Relaxed point defects in U2O10NaTl7 (P1)

Each is one defect in a periodic cell, named by the atoms that it adds and removes. Nearby atoms may have rearranged, and its site needn't be the most stable one. Unless it was free, the lattice is the bulk crystal's, which may come from another functional.

N in place of one O atom (NNa4O39Tl28U8, charge +1), loosely relaxed in r2SCAN:
80
Lattice="4.9475 4.5107 7.9399 9.0577 -4.5117 -7.9467 -3.6072 9.4654 -7.9467" pbc="T T T"
O 5.381 5.852 -14.109
N 4.967 4.487 -13.939
Na 5.813 6.874 -12.202
U 4.117 3.693 -11.891
O 6.076 3.363 -11.292
O 4.229 5.566 -11.159
Tl 2.791 7.628 -11.108
Tl 7.879 4.612 -10.323
Tl 5.913 1.426 -9.627
Tl 4.792 5.562 -8.621
O 3.313 7.576 -8.606
O 7.75 2.751 -8.473
O -1.657 9.004 -7.764
O 4.648 2.011 -7.367
O 2.911 4.364 -7.4
O 5.366 9.183 -7.354
O 9.886 4.36 -7.349
Tl 8.333 6.323 -7.314
Tl 1.373 6.429 -7.292
Tl 7.704 -0.374 -7.018
Tl 6.391 3.39 -6.354
O 9.064 1.841 -5.989
O 2.006 1.944 -5.988
O 2.702 8.983 -5.972
Tl -1.887 7.16 -5.596
Tl 5.247 7.223 -5.552
Tl 4.527 0.172 -5.512
Na 2.763 4.246 -5.094
Na 9.78 4.254 -5.057
O 1.95 6.338 -4.754
O 9.059 6.41 -4.812
O 0.038 8.507 -4.67
O 6.44 1.494 -4.556
O 8.346 -0.644 -4.484
O 7.093 8.49 -4.49
U 1.982 8.22 -4.052
U 1.322 1.311 -4.009
U 8.415 1.29 -3.943
O 3.28 0.986 -3.411
O 10.377 1.005 -3.366
O 1.547 3.247 -3.426
O 8.546 3.224 -3.415
O 3.939 7.941 -3.413
O 2.073 10.134 -3.39
Tl -0.014 5.251 -3.28
Tl 0.549 12.042 -3.294
Tl 7.031 5.214 -3.177
Tl 5.157 2.238 -2.418
Tl 12.151 2.353 -2.4
Tl 5.753 9.213 -2.401
O 1.222 7.525 -2.09
O 8.427 7.326 -2.038
Tl 3.358 -1.021 -1.86
O 7.762 0.776 -1.905
O 0.596 0.951 -1.946
Tl 3.905 6.004 -1.761
Tl 10.226 -0.888 -1.571
Tl 2.038 3.131 -0.967
Tl 2.672 10.065 -0.83
O 1.061 11.916 -0.819
Tl 9.031 3.033 -0.703
O 0.458 4.995 -0.678
O 5.74 7.298 -0.677
O 5.08 0.343 -0.646
O 12.149 0.391 -0.583
O 7.443 4.962 -0.62
U 0.658 6.951 -0.052
U 7.023 0.059 0.009
U 7.67 6.927 -0.044
O 2.613 6.596 0.431
O 7.124 1.969 0.714
Tl 5.59 3.928 0.739
Tl 3.656 0.886 1.456
Tl 4.375 7.965 1.469
Tl 10.82 0.968 1.671
Tl 2.512 4.746 2.378
Na 6.98 1.774 2.994
O 4.321 6.148 3.348
O 6.126 3.886 3.409
U 4.98 4.42 7.78

N in place of one O atom (NNa4O39Tl28U8, charge +3), loosely relaxed in r2SCAN:
80
Lattice="4.9475 4.5107 7.9399 9.0577 -4.5117 -7.9467 -3.6072 9.4654 -7.9467" pbc="T T T"
N 4.828 5 -13.867
Na 5.808 6.816 -11.964
U 4.07 3.75 -11.858
O 6.049 3.613 -11.428
O 4.057 5.581 -11.061
Tl 7.958 4.647 -10.313
Tl 5.918 1.47 -9.616
O 7.772 2.776 -8.556
Tl 4.805 5.542 -8.577
O 3.347 7.598 -8.561
O -1.801 8.903 -7.641
O 4.655 1.978 -7.406
O 2.939 4.364 -7.413
O 9.863 4.327 -7.302
Tl 8.288 6.236 -7.301
Tl 1.397 6.397 -7.294
O 5.386 9.227 -7.263
Tl 7.839 -0.51 -6.996
Tl 6.411 3.327 -6.336
O 9.144 -3.405 -6.131
O 8.959 1.72 -6.047
O 2.001 1.967 -6.026
O 2.642 9.023 -5.986
Tl 4.538 0.135 -5.56
Tl 5.232 7.188 -5.561
Tl -1.762 7.055 -5.477
Na 2.784 4.222 -5.096
Na 9.762 4.33 -5.012
O 9.161 6.549 -4.881
O 1.981 6.338 -4.74
O 0.032 8.48 -4.622
O 6.423 1.423 -4.513
O 7.088 8.489 -4.52
O 8.342 -0.719 -4.425
U 2.007 8.214 -4.042
U 8.402 1.241 -3.949
O 3.301 0.956 -3.493
O 3.985 7.95 -3.464
O 10.376 0.991 -3.402
O 1.548 3.207 -3.423
O 8.527 3.187 -3.441
O 2.086 10.124 -3.381
Tl 0.033 5.199 -3.258
Tl 0.576 12.048 -3.347
Tl 6.347 -1.764 -3.118
Tl 6.991 5.168 -3.149
Tl 5.125 2.222 -2.456
Tl 12.112 2.392 -2.522
Tl 5.72 9.222 -2.376
O 1.321 7.542 -2.05
O 0.675 0.815 -1.99
O 8.456 7.297 -2.044
Tl 3.322 -1.021 -1.88
O 7.81 0.726 -1.885
Tl 3.884 6.016 -1.764
Tl 10.186 -0.84 -1.521
Tl 2.082 3.141 -0.972
Tl 9.018 3.06 -0.752
Tl 2.647 10.039 -0.801
O 0.995 11.927 -0.785
O 5.061 0.333 -0.69
O 0.483 4.983 -0.74
O 5.754 7.311 -0.7
O 12.221 0.49 -0.596
O 7.42 4.948 -0.649
U 0.655 6.929 -0.054
U 7.672 6.923 -0.06
U 7.003 0.077 0.013
O 2.585 6.562 0.479
O 7.104 1.978 0.669
Tl 5.568 3.936 0.692
Tl 3.713 0.854 1.472
Tl 4.372 7.94 1.47
Tl 10.697 0.975 1.713
Tl 2.512 4.696 2.353
Na 6.984 1.764 2.974
O 6.142 3.874 3.325
O 4.335 6.106 3.34
U 6.293 5.795 3.873
U 4.971 4.407 7.688

N in place of one O atom (NNa4O39Tl28U8, atomic moments summing to 0.7 μB), loosely relaxed in r2SCAN:
80
Lattice="4.9475 4.5107 7.9399 9.0577 -4.5117 -7.9467 -3.6072 9.4654 -7.9467" pbc="T T T"
O 6.066 3.431 -11.313
O 4.18 5.624 -11.343
Tl 7.862 4.712 -10.321
O 3.424 3.091 -9.897
Tl 6.586 8.467 -9.666
Tl 5.93 1.492 -9.617
Tl -0.396 8.477 -9.625
Tl 4.752 5.511 -8.707
O 3.244 7.504 -8.579
O 7.767 2.832 -8.519
U 9.712 2.495 -7.951
U 2.725 2.485 -7.934
O 4.669 2.127 -7.38
O -1.635 9.122 -7.438
O 5.366 9.092 -7.4
O 9.169 -2.603 -7.305
O 2.88 4.418 -7.293
O 9.894 4.428 -7.318
Tl 7.673 -0.589 -7.23
Tl 1.352 6.411 -7.226
Tl 8.375 6.495 -7.206
Tl 6.449 3.442 -6.352
Tl 7.241 10.282 -6.371
N 9.66 8.81 -6.032
O 2.064 1.991 -5.932
O 9.037 2.015 -5.942
O 2.744 8.962 -5.945
Tl 4.551 0.186 -5.558
Tl 5.197 7.153 -5.553
Tl -1.863 7.261 -5.596
Na 9.098 -2.768 -4.995
Na 2.733 4.212 -4.996
Na 9.723 4.194 -5.006
O 8.3 -0.655 -4.675
O 1.963 6.33 -4.66
O 6.394 1.519 -4.559
O 8.971 6.283 -4.553
O 0.057 8.507 -4.59
O 7.031 8.442 -4.521
U 8.361 1.24 -3.996
U 1.367 1.251 -3.994
U 2.018 8.225 -3.997
U 9.022 8.196 -3.956
O 3.332 0.966 -3.398
O 10.333 0.952 -3.436
O 1.461 3.168 -3.354
O 3.974 7.933 -3.391
O 2.13 10.139 -3.356
O 8.469 3.144 -3.328
Tl 6.35 -1.782 -3.176
Tl -0.006 5.228 -3.18
Tl 7.007 5.189 -3.149
Tl 5.129 2.229 -2.379
Tl 12.124 2.224 -2.41
Tl 5.797 9.203 -2.393
O 0.708 0.622 -2.002
O 7.706 0.553 -2
O 1.328 7.554 -2.007
Tl 3.86 5.996 -1.675
Tl 2.001 3.05 -0.767
Tl 2.707 10.022 -0.781
O 12.056 0.309 -0.699
Tl 9.056 3.041 -0.741
O 1.245 12.02 -0.733
O 5.078 0.328 -0.584
O 0.478 5.041 -0.613
O 7.527 5.029 -0.616
O 5.727 7.312 -0.577
U 7.021 -0.003 -0.007
O 2.599 6.631 0.542
O 7.181 1.928 0.631
Tl 5.655 3.921 0.716
Tl 3.727 0.945 1.567
Tl 4.379 7.936 1.586
Tl 2.5 4.696 2.366
Na 7.018 1.727 2.942
O 6.264 3.858 3.289
O 4.345 6.017 3.368
Tl 4.286 2.721 4.737
U 4.956 4.51 7.868

N in place of one O atom (NNa4O39Tl28U8, charge +2, atomic moments summing to 0.7 μB), loosely relaxed in r2SCAN:
80
Lattice="4.9475 4.5107 7.9399 9.0577 -4.5117 -7.9467 -3.6072 9.4654 -7.9467" pbc="T T T"
O 5.565 5.796 -14.03
N 5.124 4.546 -13.89
Na 5.901 6.914 -12.134
U 4.144 3.677 -11.836
O 6.088 3.306 -11.295
O 4.32 5.547 -11.138
Tl 2.853 7.615 -11.106
Tl 7.871 4.62 -10.319
Tl 5.919 1.41 -9.556
Tl 6.59 8.585 -9.449
Tl 4.807 5.534 -8.564
O 3.331 7.539 -8.571
O 7.754 2.774 -8.466
O -1.687 8.971 -7.883
O 2.889 4.393 -7.391
O 4.637 2.049 -7.346
O 9.888 4.387 -7.333
Tl 8.336 6.3 -7.301
Tl 1.37 6.427 -7.307
O 5.343 9.182 -7.285
Tl 7.703 -0.362 -7.021
Tl 6.404 3.384 -6.306
O 9.051 1.871 -5.979
O 2.006 1.993 -5.976
O 2.607 8.994 -6.009
Tl 4.512 0.188 -5.524
Tl -1.758 7.063 -5.524
Tl 5.305 7.23 -5.532
Na 2.745 4.259 -5.081
Na 9.735 4.243 -5.036
O 9.045 6.411 -4.769
O 1.922 6.35 -4.744
O 0.001 8.51 -4.645
O 7.2 8.578 -4.57
O 8.375 -0.663 -4.54
O 6.447 1.458 -4.526
U 1.975 8.23 -4.06
U 8.429 1.258 -3.94
O 3.229 0.978 -3.415
O 10.394 0.972 -3.38
O 1.514 3.249 -3.414
O 8.54 3.187 -3.362
O 3.949 7.962 -3.449
O 2.07 10.145 -3.423
Tl 0.52 12.024 -3.362
Tl -0.013 5.241 -3.234
Tl 7.019 5.18 -3.137
Tl 5.115 2.22 -2.435
Tl 12.121 2.371 -2.449
Tl 5.755 9.208 -2.391
O 1.239 7.569 -2.076
Tl 3.393 -1.067 -1.968
O 0.481 0.927 -2.015
O 8.392 7.355 -2.014
O 7.827 0.658 -1.912
Tl 3.886 6.025 -1.772
Tl 2.027 3.157 -0.969
Tl 2.66 10.063 -0.859
O 1.033 11.929 -0.882
O 5.081 0.295 -0.735
Tl 9.016 3.043 -0.713
O 0.459 5.013 -0.684
O 5.72 7.298 -0.658
O 7.446 4.975 -0.596
O 12.182 0.391 -0.416
U 7.006 0.033 -0.004
U 7.652 6.95 -0.025
U 0.657 6.977 -0.045
O 2.601 6.616 0.429
O 7.082 1.953 0.656
Tl 5.566 3.937 0.692
Tl 3.705 0.847 1.409
Tl 4.35 7.998 1.46
Tl 10.662 1.056 1.709
Tl 2.511 4.752 2.343
Na 6.958 1.795 2.953
O 6.082 3.904 3.348
O 4.301 6.186 3.304
U 6.236 5.832 3.896
U 4.999 4.404 7.693
